Relaxed point defects in CsGaSe2 (C2/c)

Each is one defect in a periodic cell, named by the atoms that it adds and removes. Nearby atoms may have rearranged, and its site needn't be the most stable one. Unless it was free, the lattice is the bulk crystal's, which may come from another functional.

Cs in place of one Se atom (Cs13Ga12Se23, charge -1), relaxed in r2SCAN:
48
Lattice="0 -12.6952 0 1.0652 -6.3476 -11.3669 11.6395 -6.3476 0.0139" pbc="T T T"
Se 9.842 -17.73 -10.827
Se 6.171 -11.282 -10.808
Ga 8.062 -19.134 -9.974
Cs 3.306 -16.365 -10.016
Cs 8.63 -14.337 -10.035
Ga 4.318 -12.597 -10.003
Cs 4.067 -8.214 -10.024
Cs 11.671 -20.647 -9.802
Ga 0.997 -6.296 -9.84
Se 6.285 -17.778 -9.059
Se 2.422 -11.396 -9.142
Se 10.442 -11.321 -8.978
Se 4.959 -13.922 -8.082
Se 8.637 -20.408 -7.998
Se 0.901 -7.973 -7.665
Ga 3.053 -12.691 -7.185
Ga 6.872 -19.056 -7.075
Cs 10.679 -17.29 -7.07
Ga 10.852 -12.755 -7.114
Cs 7.044 -10.912 -7.129
Cs 2.764 -4.923 -6.626
Se 1.313 -14.129 -6.375
Se 8.899 -13.995 -6.261
Se 5.123 -7.745 -6.163
Se 3.631 -11.42 -5.244
Se 7.539 -17.786 -5.137
Se 11.307 -11.431 -5.057
Cs 5.701 -14.53 -4.384
Ga 1.804 -12.816 -4.319
Ga 9.526 -12.81 -4.271
Cs 1.738 -8.326 -4.172
Ga 5.746 -6.426 -4.232
Cs 9.717 -8.155 -4.092
Se 11.607 -17.811 -3.66
Se 7.754 -11.404 -3.387
Se 4.02 -4.968 -3.379
Se 2.532 -14.119 -2.484
Se 10.105 -14.055 -2.26
Se 6.315 -7.671 -2.231
Cs 4.59 -11.074 -1.784
Cs 0.528 -4.412 -1.506
Cs 8.632 -17.383 -1.418
Ga 8.288 -12.707 -1.427
Ga 4.581 -6.207 -1.414
Ga 0.925 -12.295 -1.259
Se 2.616 -7.406 -0.693
Se 6.508 -14.102 -0.564
Se 10.701 -7.596 -0.502

Cs in place of one Se atom (Cs13Ga12Se23, charge +2, atomic moments summing to 0.5 μB), relaxed in r2SCAN:
48
Lattice="0 -12.6952 0 1.0652 -6.3476 -11.3669 11.6395 -6.3476 0.0139" pbc="T T T"
Se 9.8 -17.677 -10.961
Se 6.176 -11.563 -10.621
Cs 2.995 -16.861 -10.208
Ga 11.994 -13.048 -10.207
Ga 8.056 -19.104 -10.082
Cs 8.058 -14.573 -9.887
Ga 4.234 -12.786 -9.866
Cs 4.562 -8.411 -9.883
Cs 11.753 -20.442 -9.827
Se 10.634 -11.277 -9.354
Se 6.226 -17.789 -9.167
Se 2.474 -11.394 -8.974
Se 1.33 -7.482 -8.194
Se 8.585 -20.397 -8.1
Se 4.652 -14.194 -7.936
Ga 11.094 -12.518 -7.284
Ga 6.836 -19.021 -7.15
Cs 10.789 -17.217 -7.051
Cs 6.871 -10.944 -7.066
Ga 2.958 -12.716 -6.999
Se 9.258 -13.899 -6.513
Cs 3.123 -17.161 -6.433
Se 5.081 -7.658 -6.155
Se 1.129 -13.955 -6.022
Se 7.496 -17.721 -5.223
Se 11.502 -11.326 -5.225
Se 3.623 -11.45 -5.039
Cs 5.898 -14.502 -4.354
Ga 9.709 -12.743 -4.427
Cs 9.489 -8.146 -4.378
Cs 1.877 -8.165 -4.22
Ga 5.745 -6.373 -4.213
Ga 1.823 -12.72 -4.052
Se 7.879 -11.415 -3.57
Se 4.066 -4.943 -3.176
Se 11.682 -17.72 -3.037
Se 10.167 -14.052 -2.436
Se 6.352 -7.674 -2.264
Se 2.4 -14.005 -2.035
Cs 4.865 -10.919 -1.717
Ga 8.362 -12.698 -1.566
Cs 8.262 -17.26 -1.485
Cs 0.604 -4.643 -1.509
Ga 0.358 -13 -1.334
Ga 4.578 -6.354 -1.309
Se 6.546 -14.058 -0.703
Se 10.129 -8.046 -0.65
Se 2.639 -7.624 -0.568

Ga in place of one Se atom (Cs12Ga13Se23, charge +1), relaxed in r2SCAN:
48
Lattice="0 -12.6952 0 1.0652 -6.3476 -11.3669 11.6395 -6.3476 0.0139" pbc="T T T"
Ga 2.401 -17.52 -10.957
Se 9.801 -17.626 -10.807
Se 6.139 -11.581 -10.801
Ga 8.006 -19.043 -9.982
Ga 4.313 -12.929 -9.98
Cs 4.367 -8.388 -9.954
Cs 11.783 -20.67 -9.862
Cs 8.186 -14.485 -9.764
Ga 12.24 -12.264 -9.558
Se 6.087 -17.796 -9.175
Se 2.488 -11.514 -9.239
Se 10.24 -11.2 -8.828
Se 8.6 -20.308 -8.018
Se 4.88 -14.126 -7.972
Se 1.128 -7.453 -7.822
Ga 6.771 -18.994 -7.155
Cs 10.875 -17.191 -7.187
Ga 3.064 -12.724 -7.233
Cs 6.931 -10.947 -7.044
Ga 10.874 -12.568 -6.92
Cs 3.136 -17.186 -6.758
Se 1.195 -14.03 -6.408
Se 5.081 -7.73 -6.203
Se 9.136 -14.029 -6.125
Se 3.625 -11.365 -5.324
Se 7.392 -17.684 -5.217
Se 11.444 -11.331 -4.935
Ga 1.849 -12.755 -4.488
Cs 9.599 -8.1 -4.382
Cs 5.784 -14.465 -4.287
Ga 5.715 -6.444 -4.256
Cs 1.829 -8.164 -4.247
Ga 9.652 -12.74 -4.142
Se 11.688 -17.725 -3.59
Se 7.828 -11.373 -3.375
Se 3.914 -5.149 -3.27
Se 2.505 -14.07 -2.554
Se 6.417 -7.728 -2.317
Se 10.171 -14.011 -2.153
Ga 1.019 -12.427 -1.689
Cs 4.711 -10.936 -1.676
Cs 8.291 -17.257 -1.454
Ga 8.319 -12.654 -1.384
Ga 4.541 -6.524 -1.4
Cs 0.68 -4.595 -1.417
Se 6.511 -14.043 -0.575
Se 2.723 -7.953 -0.535
Se 10.968 -7.107 -0.284

Ga in place of one Se atom (Cs12Ga13Se23, charge +3), relaxed in r2SCAN:
48
Lattice="0 -12.6952 0 1.0652 -6.3476 -11.3669 11.6395 -6.3476 0.0139" pbc="T T T"
Se 9.987 -17.742 -10.765
Se 6.036 -11.609 -10.744
Ga 8.133 -19.106 -9.966
Ga 11.662 -13.008 -9.922
Ga 4.191 -12.896 -9.891
Cs 7.95 -14.639 -9.784
Cs 4.576 -8.383 -9.8
Cs 11.859 -20.675 -9.316
Se 6.269 -17.822 -9.119
Se 10.264 -11.375 -9.075
Se 2.461 -11.463 -9.014
Se 1.173 -7.602 -8.18
Se 8.621 -20.459 -8.022
Se 4.767 -14.138 -7.912
Ga 6.902 -19.021 -7.115
Cs 10.813 -17.291 -7.073
Ga 11 -12.631 -7.073
Cs 6.978 -11.048 -7.078
Ga 3.088 -12.661 -7.007
Cs 3.201 -17.246 -6.907
Se 9.271 -14.067 -6.241
Se 5.183 -7.715 -6.159
Se 1.311 -13.918 -5.9
Se 7.554 -17.729 -5.177
Se 11.61 -11.403 -5.119
Se 3.846 -11.307 -5.117
Cs 9.432 -8.262 -4.473
Cs 2.096 -8.049 -4.416
Cs 5.884 -14.509 -4.314
Ga 9.833 -12.806 -4.265
Ga 5.782 -6.38 -4.232
Ga 2.086 -12.53 -4.132
Se 8.047 -11.497 -3.364
Se 11.831 -17.432 -3.293
Se 4 -5.009 -3.292
Se 6.37 -7.686 -2.274
Se 10.327 -14.124 -2.225
Se 2.497 -13.763 -2.014
Ga 0.436 -12.797 -1.72
Cs 4.86 -10.873 -1.502
Cs 8.096 -17.21 -1.421
Ga 4.513 -6.42 -1.425
Cs 0.673 -4.616 -1.357
Ga 8.471 -12.732 -1.34
Ga 0.368 -9.461 -0.918
Se 10.279 -7.541 -0.705
Se 6.593 -14.034 -0.6
Se 2.655 -7.868 -0.579

Ga in place of one Se atom (Cs12Ga13Se23, charge -1), relaxed in r2SCAN:
48
Lattice="0 -12.6952 0 1.0652 -6.3476 -11.3669 11.6395 -6.3476 0.0139" pbc="T T T"
Se 9.921 -17.736 -10.811
Se 6.135 -11.381 -10.803
Ga 2.576 -17.331 -10.646
Ga 8.12 -19.12 -9.967
Cs 8.369 -14.44 -9.988
Ga 4.321 -12.775 -9.971
Cs 4.173 -8.191 -10.006
Ga 12.38 -12.642 -9.875
Cs 11.967 -20.754 -9.846
Se 6.281 -17.78 -9.139
Se 2.5 -11.418 -9.115
Se 10.305 -11.358 -9.042
Se 8.7 -20.372 -7.977
Se 4.899 -14.031 -7.992
Se 0.944 -7.807 -7.849
Ga 6.884 -19.016 -7.139
Cs 10.777 -17.27 -7.052
Ga 3.089 -12.668 -7.12
Ga 10.845 -12.681 -7.121
Cs 6.989 -10.904 -7.134
Cs 3.017 -17.248 -6.961
Se 1.263 -13.995 -6.259
Se 8.971 -13.99 -6.238
Se 5.11 -7.689 -6.244
Se 7.479 -17.713 -5.185
Se 3.666 -11.372 -5.175
Se 11.383 -11.382 -5.107
Cs 5.722 -14.478 -4.289
Ga 1.838 -12.72 -4.251
Ga 9.589 -12.743 -4.271
Ga 5.704 -6.388 -4.289
Cs 1.831 -8.144 -4.247
Cs 9.665 -8.101 -4.156
Se 11.69 -17.701 -3.432
Se 7.794 -11.371 -3.383
Se 3.932 -4.995 -3.408
Se 2.496 -14.06 -2.385
Se 10.155 -14.025 -2.281
Se 6.317 -7.63 -2.307
Cs 4.576 -10.876 -1.533
Cs 8.452 -17.321 -1.405
Ga 8.339 -12.682 -1.425
Ga 4.5 -6.267 -1.438
Cs 0.575 -4.505 -1.446
Ga 0.835 -12.486 -1.274
Se 6.547 -14.072 -0.574
Se 2.704 -7.638 -0.62
Se 10.573 -7.632 -0.527

Ga in place of one Se atom (Cs12Ga13Se23, charge -3), relaxed in r2SCAN:
48
Lattice="0 -12.6952 0 1.0652 -6.3476 -11.3669 11.6395 -6.3476 0.0139" pbc="T T T"
Se 9.957 -17.721 -10.792
Se 6.132 -11.361 -10.829
Ga 2.481 -17.132 -10.747
Ga 12.341 -12.333 -10.053
Cs 8.457 -14.416 -10.015
Ga 4.334 -12.773 -9.999
Cs 4.019 -8.046 -10.04
Ga 8.169 -19.091 -9.901
Cs 11.884 -20.807 -9.825
Se 2.521 -11.416 -9.131
Se 6.404 -17.698 -9.034
Se 10.111 -11.373 -8.926
Se 4.939 -14.036 -8.029
Se 8.754 -20.38 -7.93
Se 0.922 -7.814 -7.808
Cs 2.976 -17.353 -7.167
Ga 3.107 -12.699 -7.153
Ga 6.981 -18.984 -7.074
Cs 10.816 -17.263 -7.09
Ga 10.805 -12.75 -7.126
Cs 6.969 -10.926 -7.121
Se 1.314 -14.068 -6.329
Se 8.918 -14.048 -6.165
Se 5.176 -7.674 -6.249
Se 3.704 -11.435 -5.2
Se 7.559 -17.745 -5.072
Se 11.358 -11.414 -5.095
Cs 5.68 -14.522 -4.256
Ga 1.839 -12.796 -4.28
Cs 1.822 -8.193 -4.282
Ga 5.738 -6.413 -4.26
Ga 9.564 -12.757 -4.246
Cs 9.752 -8.121 -4.082
Se 11.694 -17.727 -3.604
Se 3.94 -5.021 -3.47
Se 7.746 -11.393 -3.347
Se 2.491 -14.135 -2.459
Se 6.306 -7.671 -2.28
Se 10.159 -14.007 -2.249
Cs 4.416 -10.971 -1.463
Ga 4.492 -6.263 -1.456
Ga 8.341 -12.676 -1.388
Cs 0.609 -4.481 -1.45
Cs 8.675 -17.335 -1.335
Ga 0.726 -12.298 -1.193
Se 10.538 -7.678 -0.56
Se 2.693 -7.628 -0.642
Se 6.565 -14.061 -0.497

Ga in place of one Se atom (Cs12Ga13Se23, charge +2, atomic moments summing to 0.6 μB), relaxed in r2SCAN:
48
Lattice="0 -12.6952 0 1.0652 -6.3476 -11.3669 11.6395 -6.3476 0.0139" pbc="T T T"
Se 10.045 -17.792 -10.79
Se 6.033 -11.578 -10.767
Ga 11.927 -12.856 -10.194
Ga 8.195 -19.122 -9.959
Cs 8.108 -14.565 -9.889
Ga 4.219 -12.862 -9.84
Cs 4.552 -8.314 -9.826
Cs 11.965 -20.682 -9.294
Se 10.356 -11.34 -9.257
Se 6.363 -17.771 -9.109
Se 2.518 -11.416 -8.91
Se 1.187 -7.541 -8.27
Se 8.68 -20.426 -7.977
Se 4.809 -14.106 -7.862
Ga 10.994 -12.596 -7.254
Ga 6.924 -19.015 -7.108
Cs 10.836 -17.261 -7.067
Cs 6.973 -10.991 -7.093
Cs 3.194 -17.243 -6.956
Ga 3.111 -12.659 -6.909
Se 9.233 -14.006 -6.367
Se 5.158 -7.696 -6.208
Se 1.315 -13.935 -5.863
Se 11.541 -11.361 -5.249
Se 7.519 -17.736 -5.142
Se 3.8 -11.362 -4.966
Cs 1.985 -8.082 -4.498
Ga 9.773 -12.751 -4.378
Cs 9.509 -8.184 -4.363
Cs 5.827 -14.522 -4.235
Ga 5.729 -6.408 -4.243
Ga 2.023 -12.627 -3.986
Se 7.991 -11.471 -3.395
Se 3.934 -5.055 -3.308
Se 11.808 -17.546 -3.114
Se 10.305 -14.086 -2.356
Se 6.274 -7.746 -2.302
Se 2.45 -13.86 -1.931
Cs 8.127 -17.301 -1.455
Ga 8.486 -12.739 -1.394
Cs 4.772 -10.922 -1.406
Ga 4.454 -6.447 -1.412
Cs 0.668 -4.578 -1.377
Ga 0.444 -12.771 -1.269
Ga 0.285 -9.522 -0.966
Se 10.179 -7.803 -0.733
Se 6.642 -14.067 -0.581
Se 2.614 -7.836 -0.509

Ga in place of one Se atom (Cs12Ga13Se23, charge -2, atomic moments summing to 0.3 μB), relaxed in r2SCAN:
48
Lattice="0 -12.6952 0 1.0652 -6.3476 -11.3669 11.6395 -6.3476 0.0139" pbc="T T T"
Se 9.987 -17.739 -10.796
Se 6.124 -11.35 -10.828
Ga 2.52 -17.282 -10.709
Cs 8.394 -14.436 -10
Ga 4.332 -12.764 -9.988
Ga 12.31 -12.492 -9.966
Cs 4.104 -8.073 -10.005
Ga 8.19 -19.102 -9.913
Cs 11.954 -20.829 -9.846
Se 6.413 -17.714 -9.06
Se 2.518 -11.41 -9.118
Se 10.13 -11.385 -8.985
Se 4.925 -14.027 -8.015
Se 8.753 -20.381 -7.933
Se 0.916 -7.778 -7.871
Ga 6.965 -18.996 -7.092
Cs 3.002 -17.301 -7.094
Cs 10.822 -17.262 -7.097
Ga 3.104 -12.684 -7.137
Ga 10.799 -12.712 -7.127
Cs 6.963 -10.921 -7.119
Se 1.3 -14.041 -6.303
Se 5.158 -7.672 -6.25
Se 8.948 -14.036 -6.187
Se 3.678 -11.397 -5.184
Se 7.536 -17.73 -5.112
Se 11.363 -11.404 -5.106
Cs 5.687 -14.49 -4.26
Ga 1.827 -12.75 -4.28
Ga 9.575 -12.758 -4.251
Cs 1.814 -8.177 -4.286
Ga 5.727 -6.396 -4.273
Cs 9.709 -8.118 -4.125
Se 11.661 -17.72 -3.566
Se 7.771 -11.391 -3.354
Se 3.931 -5.014 -3.446
Se 2.466 -14.071 -2.416
Se 10.167 -14.017 -2.261
Se 6.305 -7.648 -2.291
Cs 4.47 -10.937 -1.463
Ga 8.354 -12.679 -1.394
Ga 4.492 -6.26 -1.447
Cs 0.596 -4.482 -1.443
Cs 8.583 -17.323 -1.345
Ga 0.755 -12.407 -1.264
Se 10.525 -7.66 -0.558
Se 2.697 -7.628 -0.629
Se 6.573 -14.06 -0.51
